Relaxed crystal structures

LiSi2B (P42/nmc), relaxed in r2SCAN:
{"group": "P4_2/nmc", "origin": 1, "cell": {"a": 6.821, "c": 8.826}, "sites": [["B", "8f", 0.2417, 0.2417, 0], ["Si", "8g", 0, 0.1832, 0.1297], ["Si", "8g", 0, 0.3192, 0.3861], ["Li", "8g", 0, 0.2463, 0.673]]}

LiSi2B (P42/nmc), relaxed in PBEsol:
{"group": "P4_2/nmc", "origin": 1, "cell": {"a": 6.794, "c": 8.809}, "sites": [["B", "8f", 0.2423, 0.2423, 0], ["Si", "8g", 0, 0.1838, 0.1291], ["Si", "8g", 0, 0.319, 0.3863], ["Li", "8g", 0, 0.2466, 0.674]]}

Li2BeSi3 (I-42d), relaxed in r2SCAN:
{"group": "I-42d", "cell": {"a": 5.638, "c": 11.217}, "sites": [["Be", "4a", 0, 0, 0], ["Si", "4b", 0, 0, 0.5], ["Si", "8d", 0.2462, 0.25, 0.125], ["Li", "8c", 0, 0, 0.2483]]}

Re2BeSi3 (Amm2), relaxed in r2SCAN:
{"group": "Amm2", "cell": {"a": 4.381, "b": 4.388, "c": 7.66}, "sites": [["Re", "2a", 0, 0, -0.0025], ["Re", "2b", 0.5, 0, 0.5], ["Be", "2a", 0, 0, 0.3333], ["Si", "2a", 0, 0, 0.6595], ["Si", "2b", 0.5, 0, 0.8352], ["Si", "2b", 0.5, 0, 0.1699]]}

MgBeSi2 (P42/nmc), relaxed in r2SCAN:
{"group": "P4_2/nmc", "origin": 1, "cell": {"a": 7.498, "c": 8.962}, "sites": [["Be", "8f", 0.2286, 0.2286, 0], ["Si", "8g", 0, 0.1765, 0.1524], ["Si", "8g", 0, 0.3221, 0.3946], ["Mg", "8g", 0, 0.2643, 0.6969]]}

CrMnAlSi3 (Amm2), relaxed in r2SCAN:
{"group": "Amm2", "cell": {"a": 4.29, "b": 4.291, "c": 7.644}, "sites": [["Mn", "2a", 0, 0, 0], ["Cr", "2b", 0.5, 0, 0.5026], ["Al", "2a", 0, 0, 0.3321], ["Si", "2a", 0, 0, 0.6534], ["Si", "2b", 0.5, 0, 0.8364], ["Si", "2b", 0.5, 0, 0.1575]]}

VCr3Si8 (P4/mmm), relaxed in r2SCAN:
{"group": "P4/mmm", "cell": {"a": 4.34, "c": 7.544}, "sites": [["V", "1a", 0, 0, 0], ["Cr", "1c", 0.5, 0.5, 0], ["Cr", "2e", 0, 0.5, 0.5], ["Si", "2g", 0, 0, 0.3376], ["Si", "2h", 0.5, 0.5, 0.3383], ["Si", "4i", 0, 0.5, 0.1644]]}

Cr7MnSi16 (P4/mmm), relaxed in r2SCAN:
{"group": "P4/mmm", "cell": {"a": 6.113, "c": 7.447}, "sites": [["Mn", "1a", 0, 0, 0], ["Cr", "1c", 0.5, 0.5, 0], ["Cr", "2f", 0, 0.5, 0], ["Cr", "4k", 0.2491, 0.2491, 0.5], ["Si", "2g", 0, 0, 0.3377], ["Si", "2h", 0.5, 0.5, 0.3376], ["Si", "4i", 0, 0.5, 0.3364], ["Si", "8r", 0.2501, 0.2501, 0.1629]]}

MoCrSi4 (Cmmm), relaxed in r2SCAN:
{"group": "Cmmm", "cell": {"a": 4.441, "b": 7.663, "c": 4.434}, "sites": [["Cr", "2a", 0, 0, 0], ["Mo", "2c", 0.5, 0, 0.5], ["Si", "4i", 0, 0.3339, 0], ["Si", "4j", 0, 0.1621, 0.5]]}

NbMo7Si16 (P4/mmm), relaxed in r2SCAN:
{"group": "P4/mmm", "cell": {"a": 6.419, "c": 7.865}, "sites": [["Nb", "1a", 0, 0, 0], ["Mo", "1c", 0.5, 0.5, 0], ["Mo", "2f", 0, 0.5, 0], ["Mo", "4k", 0.251, 0.251, 0.5], ["Si", "2g", 0, 0, 0.3361], ["Si", "2h", 0.5, 0.5, 0.335], ["Si", "4i", 0, 0.5, 0.3355], ["Si", "8r", 0.2518, 0.2518, 0.166]]}

Mo7ReSi16 (P4/mmm), relaxed in PBEsol:
{"group": "P4/mmm", "cell": {"a": 6.376, "c": 7.799}, "sites": [["Re", "1a", 0, 0, 0], ["Mo", "1c", 0.5, 0.5, 0], ["Mo", "2f", 0, 0.5, 0], ["Mo", "4k", 0.2489, 0.2489, 0.5], ["Si", "2g", 0, 0, 0.3351], ["Si", "2h", 0.5, 0.5, 0.3361], ["Si", "4i", 0, 0.5, 0.3347], ["Si", "8r", 0.2507, 0.2507, 0.1654]]}

CrSi2 (I4/mmm), relaxed in PBEsol:
{"group": "I4/mmm", "cell": {"a": 3.052, "c": 7.477}, "sites": [["Cr", "2a", 0, 0, 0], ["Si", "4e", 0, 0, 0.3371]]}

CrSi2 (Fddd), relaxed in r2SCAN:
{"group": "Fddd", "origin": 1, "cell": {"a": 7.585, "b": 4.349, "c": 8.412}, "sites": [["Cr", "8a", 0, 0, 0], ["Si", "16e", 0.3325, 0, 0]]}
